Relaxed structures from a DFT study of TiCl4 adsorbed on fluorinated anatase TiO2(001), with 4.7 terminal F per nm²

They can include metastable forms and reference structures, such as a clean host or a free molecule. Learned potentials proposed many of the starting structures, and made any amorphous part.

A slab (Cl4F12O66Ti37), relaxed in r2SCAN+rVV10 with the first 57 atoms held:
119
Lattice="11.3252 0 0 0 11.3252 0 0 0 31" pbc="T T F"
F 3.768 4.335 5.008
F 7.544 4.325 5
F 11.319 4.337 5.009
F 3.769 6.906 5.009
F 7.546 6.896 5.016
F 11.319 6.907 5.008
O 3.77 1.609 5.82
O 7.545 1.607 5.821
O 11.318 1.609 5.819
O 3.769 9.633 5.819
O 7.543 9.63 5.817
O 11.322 9.633 5.818
Ti 3.769 3.296 6.407
Ti 7.545 3.295 6.405
Ti 11.319 3.296 6.407
Ti 3.769 7.946 6.407
Ti 7.545 7.944 6.408
Ti 11.32 7.946 6.406
Ti 3.769 11.283 6.59
Ti 7.544 11.28 6.59
Ti 11.319 11.283 6.589
O 1.882 3.5 6.858
O 5.658 3.503 6.857
O 9.432 3.503 6.857
O 1.882 7.74 6.858
O 5.657 7.74 6.858
O 9.433 7.743 6.859
O 1.882 11.284 6.949
O 5.657 11.283 6.949
O 9.432 11.28 6.949
O 3.77 3.715 8.383
O 7.545 3.715 8.383
O 11.32 3.714 8.383
O 3.77 7.529 8.384
O 7.545 7.529 8.384
O 11.32 7.528 8.384
O 3.769 11.283 8.504
O 7.545 11.282 8.504
O 11.319 11.285 8.504
Ti 1.884 3.74 8.813
Ti 5.659 3.74 8.813
Ti 9.433 3.74 8.813
Ti 1.882 7.504 8.814
Ti 5.657 7.505 8.814
Ti 9.433 7.505 8.814
Ti 1.882 11.285 8.899
Ti 5.657 11.286 8.899
Ti 9.432 11.286 8.899
O 1.883 5.622 9.229
O 5.657 5.622 9.229
O 9.433 5.622 9.229
O 1.882 1.847 9.27
O 5.657 1.847 9.27
O 9.431 1.847 9.27
O 1.881 9.396 9.271
O 5.657 9.396 9.271
O 9.433 9.396 9.272
O 1.881 3.74 10.812
O 5.609 3.745 10.793
O 9.479 3.745 10.793
O 1.881 7.497 10.847
O 5.632 7.483 10.836
O 9.456 7.483 10.836
O 1.881 11.296 10.852
O 5.67 11.297 10.87
O 9.417 11.297 10.87
Ti 1.881 1.862 11.209
Ti 5.692 1.867 11.211
Ti 9.394 1.867 11.211
Ti 5.615 5.616 11.241
Ti 9.473 5.616 11.241
Ti 1.881 5.63 11.26
Ti 1.881 9.381 11.277
Ti 5.677 9.365 11.272
Ti 9.411 9.365 11.272
O 3.778 1.85 11.613
O 11.309 1.85 11.613
O 7.543 1.952 11.601
O 7.544 5.525 11.644
O 7.544 9.369 11.582
O 0.004 5.58 11.698
O 3.758 5.581 11.698
O 0.001 9.429 11.69
O 3.761 9.429 11.69
O 1.881 1.854 13.171
O 5.685 1.988 13.185
O 9.401 1.988 13.186
O 1.881 5.475 13.242
O 5.657 5.475 13.224
O 9.431 5.475 13.224
O 5.648 9.43 13.231
O 9.439 9.431 13.231
O 1.881 9.612 13.236
Ti 3.78 1.863 13.501
Ti 11.307 1.863 13.501
F 7.544 7.474 13.488
O 7.543 0.017 13.621
Ti 7.543 1.778 13.593
Ti 7.544 5.559 13.554
Ti 0.006 5.22 13.693
Ti 3.756 5.221 13.692
Ti 7.544 9.53 13.678
Ti 3.777 9.804 13.662
Ti 11.311 9.804 13.662
O 3.845 0.184 14.206
O 11.242 0.184 14.207
O 0.012 3.541 14.26
O 3.749 3.541 14.258
O 7.543 3.786 14.356
F 3.806 6.225 15.119
F 11.279 6.224 15.12
F 0.038 8.804 15.093
F 3.724 8.805 15.094
F 7.544 9.299 15.424
Cl 7.544 6.168 15.933
Cl 7.533 1.464 16.035
Ti 7.532 3.829 16.224
Cl 5.644 3.848 17.329
Cl 9.396 3.841 17.368

A slab (Cl4F12O66Ti37), relaxed in r2SCAN+rVV10 with the first 57 atoms held:
119
Lattice="11.3252 0 0 0 11.3252 0 0 0 31" pbc="T T F"
F 3.768 4.335 5.008
F 7.544 4.325 5
F 11.319 4.337 5.009
F 3.769 6.906 5.009
F 7.546 6.896 5.016
F 11.319 6.907 5.008
O 3.77 1.609 5.82
O 7.545 1.607 5.821
O 11.318 1.609 5.819
O 3.769 9.633 5.819
O 7.543 9.63 5.817
O 11.322 9.633 5.818
Ti 3.769 3.296 6.407
Ti 7.545 3.295 6.405
Ti 11.319 3.296 6.407
Ti 3.769 7.946 6.407
Ti 7.545 7.944 6.408
Ti 11.32 7.946 6.406
Ti 3.769 11.283 6.59
Ti 7.544 11.28 6.59
Ti 11.319 11.283 6.589
O 1.882 3.5 6.858
O 5.658 3.503 6.857
O 9.432 3.503 6.857
O 1.882 7.74 6.858
O 5.657 7.74 6.858
O 9.433 7.743 6.859
O 1.882 11.284 6.949
O 5.657 11.283 6.949
O 9.432 11.28 6.949
O 3.77 3.715 8.383
O 7.545 3.715 8.383
O 11.32 3.714 8.383
O 3.77 7.529 8.384
O 7.545 7.529 8.384
O 11.32 7.528 8.384
O 3.769 11.283 8.504
O 7.545 11.282 8.504
O 11.319 11.285 8.504
Ti 1.884 3.74 8.813
Ti 5.659 3.74 8.813
Ti 9.433 3.74 8.813
Ti 1.882 7.504 8.814
Ti 5.657 7.505 8.814
Ti 9.433 7.505 8.814
Ti 1.882 11.285 8.899
Ti 5.657 11.286 8.899
Ti 9.432 11.286 8.899
O 1.883 5.622 9.229
O 5.657 5.622 9.229
O 9.433 5.622 9.229
O 1.882 1.847 9.27
O 5.657 1.847 9.27
O 9.431 1.847 9.27
O 1.881 9.396 9.271
O 5.657 9.396 9.271
O 9.433 9.396 9.272
O 1.835 3.746 10.793
O 5.702 3.745 10.793
O 9.432 3.74 10.812
O 1.857 7.483 10.836
O 5.68 7.484 10.836
O 9.431 7.497 10.848
O 1.894 11.297 10.87
O 5.643 11.297 10.87
O 9.431 11.296 10.853
Ti 1.917 1.867 11.21
Ti 5.62 1.868 11.21
Ti 9.431 1.862 11.209
Ti 1.84 5.616 11.241
Ti 5.698 5.616 11.241
Ti 9.431 5.63 11.259
Ti 1.901 9.366 11.272
Ti 5.636 9.366 11.272
Ti 9.431 9.381 11.277
O 0.003 1.85 11.613
O 3.768 1.949 11.6
O 7.534 1.851 11.613
O 3.769 5.524 11.644
O 3.768 9.37 11.582
O 7.554 5.58 11.697
O 11.309 5.58 11.697
O 7.551 9.429 11.69
O 11.311 9.429 11.691
O 9.431 1.855 13.171
O 1.911 1.988 13.186
O 5.626 1.989 13.185
O 1.882 5.476 13.224
O 5.656 5.476 13.224
O 9.431 5.476 13.241
O 1.873 9.431 13.231
O 5.664 9.431 13.231
O 9.431 9.614 13.237
Ti 0.006 1.863 13.501
Ti 7.532 1.864 13.501
F 3.769 7.475 13.486
O 3.769 0.016 13.623
Ti 3.769 1.777 13.592
Ti 3.768 5.558 13.555
Ti 7.555 5.221 13.692
Ti 11.306 5.221 13.692
Ti 3.768 9.528 13.678
Ti 0.002 9.805 13.662
Ti 7.535 9.805 13.662
O 0.07 0.184 14.206
O 7.467 0.185 14.206
O 7.562 3.542 14.259
O 11.3 3.542 14.259
O 3.769 3.785 14.355
F 0.032 6.224 15.12
F 7.507 6.226 15.119
F 7.586 8.806 15.093
F 11.275 8.804 15.092
F 3.768 9.298 15.423
Cl 3.764 6.167 15.932
Cl 3.774 1.463 16.035
Ti 3.769 3.827 16.223
Cl 1.893 3.84 17.347
Cl 5.646 3.848 17.346

A slab (Cl4F12O66Ti37), relaxed in r2SCAN+rVV10 with the first 57 atoms held:
119
Lattice="11.3252 0 0 0 11.3252 0 0 0 31" pbc="T T F"
F 3.768 4.335 5.008
F 7.544 4.325 5
F 11.319 4.337 5.009
F 3.769 6.906 5.009
F 7.546 6.896 5.016
F 11.319 6.907 5.008
O 3.77 1.609 5.82
O 7.545 1.607 5.821
O 11.318 1.609 5.819
O 3.769 9.633 5.819
O 7.543 9.63 5.817
O 11.322 9.633 5.818
Ti 3.769 3.296 6.407
Ti 7.545 3.295 6.405
Ti 11.319 3.296 6.407
Ti 3.769 7.946 6.407
Ti 7.545 7.944 6.408
Ti 11.32 7.946 6.406
Ti 3.769 11.283 6.59
Ti 7.544 11.28 6.59
Ti 11.319 11.283 6.589
O 1.882 3.5 6.858
O 5.658 3.503 6.857
O 9.432 3.503 6.857
O 1.882 7.74 6.858
O 5.657 7.74 6.858
O 9.433 7.743 6.859
O 1.882 11.284 6.949
O 5.657 11.283 6.949
O 9.432 11.28 6.949
O 3.77 3.715 8.383
O 7.545 3.715 8.383
O 11.32 3.714 8.383
O 3.77 7.529 8.384
O 7.545 7.529 8.384
O 11.32 7.528 8.384
O 3.769 11.283 8.504
O 7.545 11.282 8.504
O 11.319 11.285 8.504
Ti 1.884 3.74 8.813
Ti 5.659 3.74 8.813
Ti 9.433 3.74 8.813
Ti 1.882 7.504 8.814
Ti 5.657 7.505 8.814
Ti 9.433 7.505 8.814
Ti 1.882 11.285 8.899
Ti 5.657 11.286 8.899
Ti 9.432 11.286 8.899
O 1.883 5.622 9.229
O 5.657 5.622 9.229
O 9.433 5.622 9.229
O 1.882 1.847 9.27
O 5.657 1.847 9.27
O 9.431 1.847 9.27
O 1.881 9.396 9.271
O 5.657 9.396 9.271
O 9.433 9.396 9.272
O 1.83 3.744 10.806
O 5.685 3.743 10.803
O 9.459 3.727 10.824
O 1.861 7.497 10.806
O 5.715 7.499 10.828
O 9.404 7.519 10.841
O 9.378 11.289 10.839
O 1.952 11.285 10.869
O 5.644 11.289 10.877
Ti 1.879 1.859 11.23
Ti 5.61 1.866 11.232
Ti 9.476 1.861 11.224
Ti 1.792 5.617 11.236
Ti 5.731 5.615 11.236
Ti 9.448 5.633 11.246
Ti 1.917 9.355 11.242
Ti 5.667 9.36 11.275
Ti 9.397 9.397 11.251
O 11.322 1.769 11.637
O 7.548 1.872 11.635
O 3.761 1.987 11.619
O 3.775 5.596 11.628
O 11.298 5.615 11.595
O 3.797 9.349 11.647
O 11.31 9.498 11.621
O 7.564 5.536 11.651
O 7.542 9.437 11.725
O 9.463 1.694 13.216
O 5.634 1.941 13.209
O 1.877 1.966 13.18
O 5.7 5.593 13.201
O 9.417 5.6 13.221
O 1.852 5.655 13.206
O 1.892 9.2 13.155
O 9.452 9.639 13.248
O 5.656 9.377 13.294
Ti 7.538 1.851 13.499
Ti 3.775 5.555 13.472
Ti 11.324 9.477 13.534
O 3.785 0.021 13.553
Ti 11.316 1.925 13.622
Ti 3.741 2.03 13.595
F 11.191 7.556 13.563
Ti 3.748 9.649 13.608
Ti 7.569 5.249 13.668
Ti 11.303 5.507 13.719
Ti 7.521 9.793 13.702
O 11.265 3.685 13.811
O 3.782 3.828 14.032
F 3.811 7.341 14.145
O 7.441 0.157 14.229
O 7.615 3.55 14.194
O 0.501 11.213 14.151
F 7.527 6.205 15.135
F 7.652 8.811 15.146
F 2.81 9.937 15.445
F 0.039 5.803 15.452
Cl 3.144 1.5 15.926
Ti 1.346 11.125 15.892
Cl 11.296 9.168 15.974
Cl 11.184 1.722 16.081
Cl 1.415 11.036 18.095
